Relaxed structures from a DFT study of the aqueous cleavage of the In-As bond of In(OH)2(H2O)-AsH2 (a cluster model of InAs) by HF; 3 further explicit waters

They can include metastable forms and fragments. Learned potentials proposed many of the starting structures.

The reactants' complex (1 As, 1 F, 13 H, 1 In and 6 O atoms, singlet), relaxed in B3LYP-D4 in a continuum of water:
22
pbc="F F F"
O -0.91 1.863 -0.131
In 0.624 0.829 0.831
O 0.663 -1.199 -0.165
O 1.818 1.404 -1.111
As 2.283 1.276 2.761
F 0.973 -0.491 -2.582
O -2.067 -1.582 -0.148
O -1.605 0.203 -2.143
O -1.177 -0.203 2.055
H -1.666 1.948 0.469
H -0.242 -1.587 -0.113
H 2.775 1.311 -0.98
H 1.564 0.715 -1.806
H 3.455 0.768 1.923
H 2.016 -0.109 3.348
H 0.815 -1.042 -1.154
H -2.042 -0.996 -0.954
H -2.651 -2.326 -0.354
H -1.406 0.881 -1.439
H -0.704 -0.082 -2.428
H -1.665 -0.755 1.397
H -0.849 -0.826 2.724

The products' complex (1 As, 1 F, 13 H, 1 In and 6 O atoms, singlet), relaxed in B3LYP-D4 in a continuum of water:
22
pbc="F F F"
O -0.662 -0.774 -2.456
In -0.121 0.142 -0.683
O -2.322 0.728 -0.299
O 2.035 -0.494 -1.012
As -1.931 2.373 2.636
F 0.382 2.104 -0.966
O 2.32 -1.81 1.348
O 0.032 -0.478 1.28
O 1.53 -2.11 -3.128
H -1.545 -1.168 -2.39
H -2.704 1.27 -1.009
H 2.32 -1.018 -0.216
H 1.433 -1.377 1.5
H -2.667 3.489 3.364
H -1.765 1.514 3.88
H 2.92 -1.403 1.991
H -2.379 1.278 0.517
H -0.566 3.03 2.768
H -0.837 -0.684 1.657
H 2.047 -1.119 -1.785
H 0.63 -1.693 -3.008
H 1.85 -1.798 -3.988

An intermediate (1 As, 1 F, 13 H, 1 In and 6 O atoms, singlet), relaxed in B3LYP-D4 in a continuum of water:
22
pbc="F F F"
O 2.45 0.32 1.176
In -1.078 -1.363 0.437
O 0.222 -1.672 -1.356
O -1.194 0.728 0.388
As -2.978 -3.087 0.726
F 0.607 -1.56 1.649
O 0.549 2.274 1.743
O 1.959 0.256 -1.526
O -0.138 2.017 -1.723
H 1.853 -0.437 1.388
H -0.278 -1.712 -2.188
H 0.923 -0.94 -1.473
H -2.113 1.003 0.527
H -2.175 -4.135 -0.042
H -3.666 -2.585 -0.542
H 1.903 1.1 1.428
H -0.144 1.707 1.306
H 0.318 2.277 2.684
H 1.312 0.993 -1.65
H 2.225 0.318 -0.572
H 0.026 2.927 -1.432
H -0.581 1.572 -0.948

An intermediate (1 As, 1 F, 13 H, 1 In and 6 O atoms, singlet), relaxed in B3LYP-D4 in a continuum of water:
22
pbc="F F F"
O -1.767 0.549 0.445
In -0.157 1.04 -0.779
O 1.463 -0.186 -1.24
O 0.897 1.601 1.158
As -1.539 0.562 -3.134
F 0.109 3.024 -1.274
O 2.124 -2.065 0.507
O 1.203 -0.567 2.611
O -1.49 -1.087 2.509
H -2.516 0.281 -0.11
H 1.342 -0.558 -2.127
H 1.765 2.007 1.007
H 1.061 0.795 1.747
H -0.754 0.507 -4.417
H -2.301 -0.733 -3.234
H 3.087 -2.164 0.469
H 1.901 -1.374 -0.187
H -2.618 1.536 -3.524
H 0.248 -0.819 2.673
H 1.578 -1.175 1.926
H -1.997 -0.707 3.242
H -1.637 -0.465 1.735

An intermediate (1 As, 1 F, 13 H, 1 In and 6 O atoms, singlet), relaxed in B3LYP-D4 in a continuum of water:
22
pbc="F F F"
O 1.601 0.686 0.342
In 0.487 -1.064 -0.004
O -1.37 -0.235 -0.555
O 1.088 -0.868 -2.313
As 1.073 -3.569 0.292
F -0.34 -0.905 2.291
O -1.339 1.193 2.695
O -0.883 0.882 -2.877
O 0.033 2.653 1.047
H 2.276 0.536 1.02
H -1.688 0.355 0.144
H 0.423 -0.251 -2.722
H 0.984 -1.715 -2.776
H 2.293 -3.443 -0.618
H 1.897 -3.286 1.547
H -0.825 0.056 2.488
H -2.279 1.177 2.451
H -0.88 1.83 2.046
H -1.191 0.526 -1.985
H -1.563 0.615 -3.513
H 0.664 1.919 0.745
H -0.462 2.909 0.254

A reactant or product on its own (1 F, 4 H, 1 In and 3 O atoms, singlet), relaxed in B3LYP-D4 in a continuum of water:
9
pbc="F F F"
O -1.438 -1.006 -1.278
In 0.173 -0.573 -0.121
O 0.68 -1.01 1.796
O 0.124 1.665 -0.086
F 1.837 -0.784 -1.267
H -2.191 -1.239 -0.712
H -0.121 -1.213 2.306
H 0.904 2.079 0.325
H 0.033 2.08 -0.962
